Relaxed point defects in LiGe2N3 (Cmc21)

Each is one defect in a periodic cell, named by the atoms that it adds and removes. Nearby atoms may have rearranged, and its site needn't be the most stable one. Unless it was free, the lattice is the bulk crystal's, which may come from another functional.

C in place of one N atom (CGe24Li12N35, charge +1), loosely relaxed in r2SCAN:
72
Lattice="-9.5427 0 0 -4.7714 8.2709 0 0 0 -10.0926" pbc="T T T"
Ge -10.874 4.555 -10.066
Ge -8.202 4.566 -10.074
N -9.54 2.624 -9.112
C -9.553 1.711 -8.222
N -6.475 1.964 -8.244
N -3.077 1.961 -8.245
N -4.77 4.477 -8.169
N -11.283 4.729 -8.224
N -7.798 4.732 -8.224
N -12.548 7.454 -8.245
N -6.534 7.462 -8.246
N -9.539 7.237 -8.137
Ge -7.863 0.924 -7.582
Li -4.783 0.923 -7.619
Ge -1.688 0.932 -7.576
Ge -6.319 3.731 -7.616
Ge -3.222 3.73 -7.618
Li -4.778 6.419 -7.624
Ge -11.087 6.477 -7.597
Ge -7.993 6.478 -7.597
Li -9.547 3.916 -7.476
N -7.782 0.846 -5.71
N -1.77 0.845 -5.708
N -6.528 3.612 -5.741
N -3.018 3.61 -5.742
N -11.295 6.367 -5.73
N -7.793 6.367 -5.728
N -4.776 1.105 -5.603
N -4.773 6.607 -5.602
N -9.543 3.815 -5.508
Ge -6.32 1.866 -5.07
Ge -3.231 1.866 -5.07
Ge -11.125 4.617 -5.084
Ge -7.962 4.617 -5.081
Li -4.762 4.646 -5.054
Ge -12.755 7.345 -5.074
Ge -6.332 7.345 -5.074
Li -9.534 7.417 -5.084
Li -9.536 1.847 -5.016
N -6.547 1.955 -3.212
N -2.994 1.955 -3.214
N -11.303 4.705 -3.214
N -7.775 4.706 -3.21
N -12.548 7.432 -3.208
N -6.533 7.433 -3.21
N -9.539 7.205 -3.076
Li -9.549 3.652 -3.036
N -4.767 4.421 -2.997
N -9.541 1.7 -2.885
Ge -7.935 0.894 -2.552
Li -4.78 0.913 -2.595
Ge -1.606 0.897 -2.554
Li -4.777 6.393 -2.568
Ge -6.354 3.695 -2.514
Ge -3.181 3.695 -2.515
Ge -11.086 6.446 -2.531
Ge -7.992 6.448 -2.531
N -7.726 0.766 -0.691
N -1.828 0.765 -0.696
Li -9.541 1.728 -0.701
N -6.721 3.583 -0.675
N -2.812 3.578 -0.677
N -11.271 6.309 -0.669
N -7.805 6.316 -0.67
N -4.776 1.196 -0.6
N -4.769 6.602 -0.556
Li -4.766 4.663 -0.087
Li -9.534 7.453 -0.083
Ge -6.353 1.859 -0.024
Ge -3.198 1.855 -0.027
Ge -12.733 7.297 -0.028
Ge -6.347 7.303 -0.028

C in place of one N atom (CGe24Li12N35, charge +3), loosely relaxed in r2SCAN:
72
Lattice="-9.5427 0 0 -4.7714 8.2709 0 0 0 -10.0926" pbc="T T T"
Ge -11.293 4.522 -9.947
Ge -7.77 4.539 -9.945
N -9.534 2.989 -9.314
C -9.55 2.002 -8.471
N -6.451 1.995 -8.25
N -3.096 1.993 -8.252
N -4.77 4.506 -8.158
N -12.571 7.528 -8.244
N -6.513 7.534 -8.246
N -11.38 4.779 -8.15
N -7.699 4.781 -8.143
N -9.54 7.209 -8.14
Li -4.78 0.901 -7.605
Ge -7.896 1.025 -7.636
Ge -1.649 1.031 -7.637
Li -4.779 6.448 -7.601
Ge -11.112 6.55 -7.553
Ge -7.969 6.554 -7.552
Ge -6.258 3.727 -7.529
Ge -3.281 3.726 -7.532
Li -9.544 4.076 -7.479
N -7.815 0.877 -5.761
N -1.73 0.88 -5.762
N -6.512 3.604 -5.692
N -3.037 3.606 -5.693
N -11.301 6.389 -5.704
N -7.787 6.389 -5.703
N -4.774 1.085 -5.609
N -4.773 6.606 -5.596
N -9.544 3.841 -5.528
Ge -6.324 1.838 -5.075
Ge -3.223 1.84 -5.078
Ge -11.131 4.626 -5.082
Ge -7.957 4.626 -5.08
Ge -12.771 7.369 -5.081
Ge -6.315 7.371 -5.083
Li -9.536 1.867 -5.036
Li -4.763 4.667 -5.031
Li -9.535 7.411 -5.044
N -6.537 1.916 -3.215
N -3.004 1.918 -3.217
N -11.296 4.663 -3.204
N -7.786 4.664 -3.201
N -12.541 7.416 -3.206
N -6.54 7.419 -3.209
Li -9.551 3.607 -3.125
N -4.769 4.428 -3.016
N -9.54 7.161 -3.032
N -9.541 1.681 -2.869
Ge -7.932 0.874 -2.556
Li -4.78 0.857 -2.606
Ge -1.61 0.877 -2.559
Ge -6.334 3.662 -2.577
Ge -3.205 3.663 -2.575
Li -4.778 6.389 -2.585
Ge -11.092 6.399 -2.539
Ge -7.987 6.401 -2.543
N -7.726 0.743 -0.683
N -1.827 0.748 -0.688
Li -9.543 1.657 -0.735
N -6.582 3.488 -0.708
N -2.971 3.494 -0.704
N -4.777 1.034 -0.591
N -11.269 6.216 -0.641
N -7.806 6.223 -0.646
N -4.772 6.574 -0.549
Li -4.76 4.618 -0.106
Li -9.534 7.339 -0.067
Ge -6.303 1.763 -0.017
Ge -3.251 1.766 -0.02
Ge -12.75 7.294 -0.008
Ge -6.333 7.304 -0.01

C in place of one N atom (CGe24Li12N35, charge +2, atomic moments summing to 0.7 μB), loosely relaxed in r2SCAN:
72
Lattice="-9.5427 0 0 -4.7714 8.2709 0 0 0 -10.0926" pbc="T T T"
N -9.552 2.472 -8.985
N -6.492 1.959 -8.252
N -3.052 1.955 -8.254
N -11.264 4.704 -8.252
N -7.811 4.706 -8.254
N -12.539 7.435 -8.255
N -6.54 7.433 -8.258
N -4.766 4.452 -8.194
N -9.539 7.225 -8.155
C -9.546 1.59 -8.114
Li -4.781 0.92 -7.635
Ge -6.316 3.725 -7.621
Ge -3.217 3.722 -7.622
Li -4.776 6.397 -7.637
Ge -11.076 6.453 -7.602
Ge -8.005 6.452 -7.602
Ge -7.792 0.867 -7.544
Ge -1.755 0.865 -7.543
Li -9.545 3.897 -7.482
N -3.013 3.609 -5.751
N -7.77 0.839 -5.698
N -1.781 0.835 -5.699
N -6.529 3.613 -5.75
N -11.298 6.36 -5.741
N -7.791 6.36 -5.739
N -4.775 1.113 -5.621
N -4.772 6.603 -5.619
N -9.543 3.809 -5.514
Ge -6.31 1.875 -5.065
Ge -3.238 1.872 -5.066
Ge -11.122 4.615 -5.09
Ge -7.963 4.614 -5.087
Li -4.761 4.646 -5.054
Ge -12.759 7.332 -5.07
Ge -6.329 7.331 -5.072
Li -9.533 7.425 -5.105
Li -9.537 1.849 -5.02
N -6.545 1.966 -3.213
N -2.994 1.966 -3.216
N -11.299 4.72 -3.221
N -7.778 4.72 -3.218
N -12.554 7.443 -3.211
N -6.525 7.441 -3.215
Li -9.549 3.66 -3.077
N -9.538 7.232 -3.099
N -4.766 4.43 -2.979
N -9.543 1.715 -2.9
Ge -7.942 0.91 -2.564
Li -4.78 0.934 -2.598
Ge -1.602 0.908 -2.568
Li -4.776 6.402 -2.564
Ge -11.082 6.469 -2.563
Ge -7.996 6.469 -2.563
Ge -6.361 3.707 -2.521
Ge -3.172 3.706 -2.523
N -7.745 0.799 -0.695
N -1.812 0.79 -0.701
Li -9.553 1.782 -0.732
N -6.764 3.592 -0.683
N -2.766 3.587 -0.684
N -11.266 6.369 -0.694
N -7.812 6.368 -0.695
N -4.775 1.237 -0.608
N -4.768 6.608 -0.556
Li -4.758 4.665 -0.103
Li -9.532 7.5 -0.099
Ge -6.36 1.874 -0.033
Ge -3.188 1.869 -0.035
Ge -10.895 4.654 -0.014
Ge -8.182 4.655 -0.018
Ge -12.743 7.33 -0.043
Ge -6.339 7.327 -0.045

C in place of one N atom (CGe48Li24N71, charge -1), relaxed in r2SCAN:
144
Lattice="-9.5427 5.5139 -5.0463 9.5427 5.5139 -5.0463 0 -11.0278 -5.0463" pbc="T T T"
N -1.771 -0.826 -13.273
N 1.765 -0.824 -13.275
N -0.002 1.665 -13.158
Li -0.004 -1.873 -12.657
Ge -3.222 -1.829 -12.62
Ge 3.217 -1.824 -12.626
Ge -1.553 0.925 -12.619
Ge 1.57 0.94 -12.63
Li -0.029 3.619 -12.61
N -7.775 -4.678 -10.757
N -1.766 -4.683 -10.755
N 1.768 -4.681 -10.764
N 7.777 -4.681 -10.754
N -6.547 -1.937 -10.777
N -3.005 -1.928 -10.751
N 3.006 -1.925 -10.757
N 6.53 -1.924 -10.751
N 1.769 0.833 -10.755
N -3.007 3.585 -10.752
N -1.767 6.336 -10.753
N -1.771 0.828 -10.749
N 3.035 3.582 -10.727
N 1.749 6.366 -10.728
N -4.768 -4.424 -10.639
N 4.775 -4.424 -10.636
N 0.001 -1.664 -10.637
N -4.78 1.086 -10.632
N 4.778 1.077 -10.623
N -0.005 3.822 -10.585
N 0.001 9.37 -10.623
Ge -6.323 -3.67 -10.092
Ge -3.217 -3.682 -10.094
Ge 3.216 -3.678 -10.106
Ge 6.329 -3.675 -10.098
Li 0.006 -3.63 -10.142
Li -4.787 -0.88 -10.108
Ge -1.556 -0.924 -10.096
Ge 1.559 -0.917 -10.104
Li 4.776 -0.878 -10.125
Ge -3.226 1.832 -10.098
Ge 3.223 1.838 -10.098
Li 0.006 1.871 -10.121
Ge -1.554 4.588 -10.091
Ge 1.566 4.593 -10.122
Li 0.001 7.402 -10.134
N 1.773 -6.337 -8.25
N -1.77 -6.341 -8.24
N -6.496 -3.613 -8.219
N -2.993 -3.59 -8.229
N 3.008 -3.582 -8.241
N 6.541 -3.579 -8.228
C -7.847 -0.861 -8.196
N -1.751 -0.831 -8.226
N 1.768 -0.827 -8.234
N 7.78 -0.821 -8.233
N -3.007 1.932 -8.229
N 3.009 1.927 -8.225
N 6.533 1.929 -8.226
N -6.545 1.954 -8.224
N -1.773 4.693 -8.222
N 1.771 4.693 -8.238
N -3.005 7.45 -8.233
N 3.011 7.451 -8.228
N -4.768 -6.595 -8.111
N 4.77 -6.597 -8.12
N 0.003 -3.845 -8.128
N -4.751 -1.105 -8.099
N 4.77 -1.087 -8.106
N -0.001 1.668 -8.103
N -4.77 4.443 -8.108
N 4.777 4.433 -8.107
N -0.003 7.192 -8.109
Li -0.002 -7.39 -7.651
Ge -3.214 -7.343 -7.574
Ge 3.212 -7.345 -7.578
Li -4.763 -4.636 -7.598
Ge -1.545 -4.593 -7.575
Ge 1.558 -4.591 -7.58
Li 4.764 -4.636 -7.605
Li 0.003 -1.886 -7.61
Ge -6.354 -1.811 -7.581
Ge -3.207 -1.839 -7.569
Ge 3.214 -1.836 -7.574
Ge 6.333 -1.823 -7.576
Ge -8.006 0.9 -7.583
Li -4.802 0.864 -7.61
Ge -1.559 0.922 -7.575
Ge 1.558 0.924 -7.578
Li 4.769 0.876 -7.609
Ge 8.005 0.938 -7.581
Li -0.002 3.639 -7.623
Ge -6.33 3.688 -7.58
Ge -3.221 3.686 -7.576
Ge 3.215 3.687 -7.587
Ge 6.331 3.681 -7.577
Li -4.776 6.401 -7.609
Ge -1.559 6.445 -7.576
Ge 1.558 6.442 -7.589
Li 4.768 6.395 -7.611
N -0.01 -7.175 -5.672
N -1.761 -4.689 -5.707
N 1.758 -4.684 -5.729
N -2.994 -1.935 -5.696
N 3.006 -1.931 -5.707
N -1.772 0.826 -5.706
N 1.768 0.829 -5.71
N -6.534 3.595 -5.706
N -3.007 3.586 -5.707
N 3.005 3.586 -5.717
N 6.54 3.587 -5.706
N 0.005 -1.666 -5.591
N -4.776 1.09 -5.585
N 4.774 1.087 -5.59
N 0 3.847 -5.596
Li 0.009 -9.123 -5.089
Ge -1.537 -6.448 -5.061
Li 0.013 -3.632 -5.068
Li -4.76 -0.877 -5.086
Ge 1.561 -0.923 -5.052
Li 4.775 -0.877 -5.083
Ge -6.338 1.837 -5.057
Ge -3.221 1.833 -5.053
Ge 3.217 1.836 -5.061
Ge 6.331 1.831 -5.056
Li 0.003 1.88 -5.097
Ge -7.982 4.601 -5.051
Li -4.767 4.645 -5.084
Ge -1.558 4.593 -5.06
Ge 1.559 4.595 -5.065
Li 4.776 4.639 -5.091
Ge 1.538 -6.447 -5.019
Ge -3.209 -3.689 -5.049
Ge 3.196 -3.693 -5.042
Ge -1.549 -0.927 -5.048
Ge 7.987 4.596 -5.049
N -1.765 -0.821 -3.18
N 1.768 -0.813 -3.185
N -3.004 1.934 -3.184
N 3.007 1.932 -3.196
N 0 1.669 -3.079
N -0.009 -3.773 -3.037
Li 0 -1.849 -2.547
Ge -1.554 0.932 -2.53
Ge 1.56 0.935 -2.532

C in place of one N atom (CGe48Li24N71, atomic moments summing to 0.6 μB), relaxed in r2SCAN:
144
Lattice="-9.5427 5.5139 -5.0463 9.5427 5.5139 -5.0463 0 -11.0278 -5.0463" pbc="T T T"
N -1.769 -0.83 -13.277
N 1.759 -0.834 -13.275
N 0.001 1.662 -13.158
Li -0.009 -1.88 -12.655
Ge -3.22 -1.833 -12.623
Ge 3.213 -1.829 -12.62
Ge -1.561 0.918 -12.625
Ge 1.561 0.917 -12.621
Li -0.12 3.576 -12.642
N -7.78 -4.683 -10.755
N -1.772 -4.69 -10.757
N 1.764 -4.686 -10.758
N 7.771 -4.686 -10.755
N -6.544 -1.94 -10.782
N -3.009 -1.929 -10.754
N 3.002 -1.928 -10.753
N 6.523 -1.928 -10.755
N -1.772 0.826 -10.756
N 1.763 0.826 -10.75
N -3.001 3.581 -10.758
N -1.774 6.342 -10.753
N 3.023 3.57 -10.721
N 0.011 3.857 -10.653
N 1.75 6.373 -10.715
N -4.773 -4.427 -10.64
N 4.77 -4.429 -10.637
N -0.003 -1.67 -10.638
N -4.783 1.085 -10.631
N 4.77 1.078 -10.632
N -0.003 9.363 -10.63
Ge -6.328 -3.68 -10.1
Ge -3.219 -3.683 -10.101
Ge 3.214 -3.681 -10.106
Ge 6.323 -3.681 -10.102
Li -0.001 -3.634 -10.143
Li -4.78 -0.885 -10.127
Ge -1.558 -0.926 -10.101
Ge 1.552 -0.926 -10.098
Li 4.769 -0.88 -10.129
Ge -3.224 1.829 -10.101
Ge 3.216 1.819 -10.082
Li 0.004 1.884 -10.135
Ge -1.555 4.594 -10.105
Ge 1.571 4.6 -10.103
Li -0.01 7.405 -10.119
C -7.706 -0.778 -8.255
N -1.771 -6.343 -8.235
N 1.766 -6.34 -8.241
N -6.515 -3.622 -8.224
N -3.002 -3.588 -8.233
N 3.007 -3.581 -8.239
N 6.54 -3.58 -8.233
N -1.76 -0.828 -8.232
N 1.761 -0.827 -8.23
N 7.771 -0.819 -8.236
N -6.552 1.943 -8.227
N -3.011 1.928 -8.233
N 3.002 1.923 -8.217
N 6.519 1.93 -8.232
N -1.762 4.683 -8.237
N 1.762 4.688 -8.233
N -3.008 7.443 -8.231
N 3.009 7.447 -8.22
N -4.775 -6.601 -8.116
N 4.773 -6.597 -8.121
N -0.004 -3.842 -8.127
N -4.76 -1.104 -8.107
N 4.765 -1.084 -8.11
N -0.005 1.675 -8.115
N -4.769 4.431 -8.116
N 4.766 4.432 -8.108
N -0.005 7.187 -8.105
Li -0.01 -7.396 -7.632
Ge -3.221 -7.346 -7.579
Ge 3.218 -7.349 -7.594
Li -4.766 -4.647 -7.606
Ge -1.554 -4.592 -7.582
Ge 1.555 -4.584 -7.595
Li 4.764 -4.636 -7.609
Li -0.004 -1.883 -7.61
Ge -3.201 -1.838 -7.575
Ge 3.208 -1.833 -7.576
Ge 6.32 -1.828 -7.578
Li -4.794 0.869 -7.608
Ge -1.56 0.926 -7.579
Ge 1.547 0.924 -7.574
Li 4.761 0.875 -7.605
Ge 7.974 0.94 -7.575
Li -0.004 3.635 -7.609
Ge -6.327 3.692 -7.576
Ge -3.216 3.68 -7.582
Ge 3.211 3.682 -7.579
Ge 6.321 3.683 -7.577
Li -4.778 6.393 -7.613
Ge -1.56 6.437 -7.577
Ge 1.554 6.442 -7.58
Li 4.767 6.393 -7.609
Ge -6.303 -1.873 -7.544
Ge -8.024 0.975 -7.541
N -1.767 -4.686 -5.711
N 1.752 -4.682 -5.732
N -3.004 -1.933 -5.705
N 3 -1.932 -5.708
N -1.773 0.825 -5.711
N 1.758 0.826 -5.708
N -6.539 3.593 -5.707
N -3.009 3.583 -5.712
N 3.001 3.582 -5.711
N 6.535 3.583 -5.708
N -0.025 -7.199 -5.619
N -0.002 -1.67 -5.59
N -4.779 1.087 -5.586
N 4.768 1.082 -5.589
N -0.004 3.84 -5.59
Li -0.001 -9.155 -5.09
Ge -1.567 -6.439 -5.063
Ge 1.539 -6.449 -5.098
Ge -3.219 -3.685 -5.054
Ge 3.198 -3.687 -5.052
Li 0.001 -3.631 -5.078
Li -4.762 -0.876 -5.08
Ge -1.557 -0.926 -5.052
Ge 1.552 -0.925 -5.052
Li 4.774 -0.88 -5.089
Ge -3.22 1.832 -5.056
Ge 3.21 1.828 -5.061
Ge 6.32 1.833 -5.052
Li -0.002 1.878 -5.089
Ge -7.989 4.594 -5.052
Li -4.768 4.641 -5.088
Ge -1.56 4.587 -5.057
Ge 1.553 4.589 -5.06
Li 4.773 4.637 -5.092
Ge 7.982 4.59 -5.054
Ge -6.327 1.844 -5.043
N -1.775 -0.823 -3.185
N 1.765 -0.821 -3.183
N -3.008 1.932 -3.188
N 3.004 1.926 -3.195
N -0.005 1.668 -3.07
N -0.032 -3.785 -3.045
Li -0.014 -1.846 -2.554
Ge -1.561 0.928 -2.532
Ge 1.554 0.93 -2.532
